Relaxed structures from a DFT study of the etch step (*Si)(*SiH)SiF2 + HF(g) + NH3(g) → (*Si)SiF3 + *SiH2 + NH3(g) (HF breaking the Si-Si chain bond, with NH3 as the proton's relay; once the site has reacted with 1 HF) on Si(110), with one H on each top Si atom

They can include metastable forms, forms that only their symmetry keeps from distorting, and reference structures, such as a clean host or a free molecule. Many lattices were held, and may come from another functional. Learned potentials proposed many of the starting structures, and made any amorphous part.

A slab (3 F, 25 H and 60 Si atoms), relaxed in r2SCAN+rVV10 with the first 24 atoms held:
88
Lattice="11.531 0 0 0 10.8715 0 0 0 27.5" pbc="T T F"
H 0 0.874 6
H 3.844 0.874 6
H 7.687 0.874 6
H 1.922 3.203 6
H 5.766 3.203 6
H 9.609 3.203 6
H 0 6.309 6
H 3.844 6.309 6
H 7.687 6.309 6
H 1.922 8.639 6
H 5.766 8.639 6
H 9.609 8.639 6
Si 0 0 7.214
Si 3.844 0 7.214
Si 7.687 0 7.214
Si 1.922 4.077 7.214
Si 5.766 4.077 7.214
Si 9.609 4.077 7.214
Si 0 5.436 7.214
Si 3.844 5.436 7.214
Si 7.687 5.436 7.214
Si 1.922 9.513 7.214
Si 5.766 9.513 7.214
Si 9.609 9.513 7.214
Si 0 1.385 9.103
Si 3.855 1.364 9.133
Si 7.675 1.364 9.133
Si 1.932 2.714 9.118
Si 9.597 2.714 9.118
Si 0.001 6.789 9.12
Si 3.852 6.785 9.127
Si 7.68 6.785 9.127
Si 1.925 8.147 9.117
Si 9.607 8.146 9.116
Si 5.766 8.155 9.125
Si 5.765 2.738 9.175
Si 0 0.046 11.012
Si 1.928 4.046 11.048
Si 9.602 4.046 11.048
Si 0 5.39 11.009
Si 3.842 5.409 11.038
Si 7.688 5.409 11.038
Si 5.765 9.53 11.031
Si 1.908 9.562 10.987
Si 9.623 9.561 10.986
Si 3.845 0.019 11.061
Si 7.686 0.019 11.061
Si 5.765 4.049 11.173
Si 0 6.783 12.873
Si 3.79 6.875 12.854
Si 7.741 6.876 12.853
Si 5.766 8.149 12.922
Si 1.868 8.186 12.857
Si 9.664 8.187 12.856
Si 3.84 1.311 13.041
Si 7.689 1.31 13.04
Si -0.001 1.353 12.969
Si 1.93 2.7 12.985
Si 9.598 2.699 12.985
Si 5.765 2.67 13.148
H 4.808 4.786 14.582
H 6.713 4.794 14.577
Si 11.527 5.483 14.812
Si 3.594 5.636 14.799
Si 7.931 5.637 14.798
Si 1.878 9.432 14.82
Si 9.653 9.432 14.819
Si 1.857 4.109 14.863
Si 9.666 4.108 14.862
Si 5.765 9.428 14.87
Si 3.811 10.719 14.899
Si 7.72 10.718 14.9
Si 0 10.824 14.854
Si 5.764 3.47 15.471
F 4.481 2.657 15.989
F 7.047 2.656 15.985
H 3.764 6.429 16.04
H 7.761 6.431 16.039
H 11.527 6.364 16.018
H 1.825 8.504 15.99
H 5.765 8.504 16.043
H 9.707 8.504 15.989
H 0 0.805 16.081
H 1.862 3.328 16.13
H 9.665 3.327 16.129
H 3.725 0.553 16.2
H 7.806 0.55 16.202
F 5.767 4.601 16.626

A slab (3 F, 25 H and 60 Si atoms), relaxed in r2SCAN+rVV10 with the first 24 atoms held:
88
Lattice="11.531 0 0 0 10.8715 0 0 0 27.5" pbc="T T F"
H 0 0.874 6
H 3.844 0.874 6
H 7.687 0.874 6
H 1.922 3.203 6
H 5.766 3.203 6
H 9.609 3.203 6
H 0 6.309 6
H 3.844 6.309 6
H 7.687 6.309 6
H 1.922 8.639 6
H 5.766 8.639 6
H 9.609 8.639 6
Si 0 0 7.214
Si 3.844 0 7.214
Si 7.687 0 7.214
Si 1.922 4.077 7.214
Si 5.766 4.077 7.214
Si 9.609 4.077 7.214
Si 0 5.436 7.214
Si 3.844 5.436 7.214
Si 7.687 5.436 7.214
Si 1.922 9.513 7.214
Si 5.766 9.513 7.214
Si 9.609 9.513 7.214
Si 3.855 1.369 9.125
Si 7.677 1.366 9.128
Si 11.521 1.389 9.101
Si 1.929 2.713 9.113
Si 9.591 2.721 9.118
Si 0 6.788 9.116
Si 3.859 6.785 9.123
Si 7.677 6.776 9.144
Si 1.925 8.144 9.112
Si 9.606 8.141 9.117
Si 5.771 8.153 9.124
Si 5.765 2.74 9.194
Si 3.851 0.005 11.031
Si 7.699 0.002 11.035
Si 11.519 0.054 11.011
Si 1.935 4.06 11.028
Si 3.845 5.429 11.045
Si 11.526 5.384 10.997
Si 5.776 9.527 11.029
Si 9.628 9.535 11.003
Si 1.897 9.575 10.969
Si 9.593 4.05 11.05
Si 7.683 5.419 11.083
Si 5.764 4.057 11.21
Si 3.771 6.924 12.835
Si 1.837 8.189 12.818
Si 7.694 6.841 12.943
Si 11.527 6.769 12.859
Si 9.638 8.147 12.878
Si 5.754 8.178 12.938
Si 3.814 1.279 13.007
Si 7.728 1.273 13.015
Si 0.005 1.387 12.953
Si 1.946 2.716 12.954
Si 9.596 2.727 12.998
Si 5.778 2.584 13.163
H 5.05 4.908 14.395
Si 3.785 5.607 14.716
Si 1.982 4.133 14.819
Si 0.071 5.465 14.79
Si 1.833 9.408 14.78
Si 9.69 9.445 14.809
Si 0.007 10.859 14.824
Si 9.682 4.152 14.873
Si 5.743 9.471 14.893
Si 3.736 10.712 14.875
Si 7.749 10.707 14.889
Si 8.022 5.808 15.014
Si 5.886 2.849 15.553
H 6.725 5.426 15.612
H 8.569 6.854 15.92
H 0.066 6.356 15.989
H 3.952 6.374 15.978
H 1.779 8.49 15.957
H 9.813 8.607 16.034
H 3.466 0.647 16.094
H 7.916 0.648 16.122
H 0.019 0.815 16.067
F 7.334 3.13 16.138
H 2.01 3.32 16.07
H 9.803 3.335 16.11
H 5.749 8.532 16.056
F 5.613 1.407 16.168
F 4.902 3.724 16.444
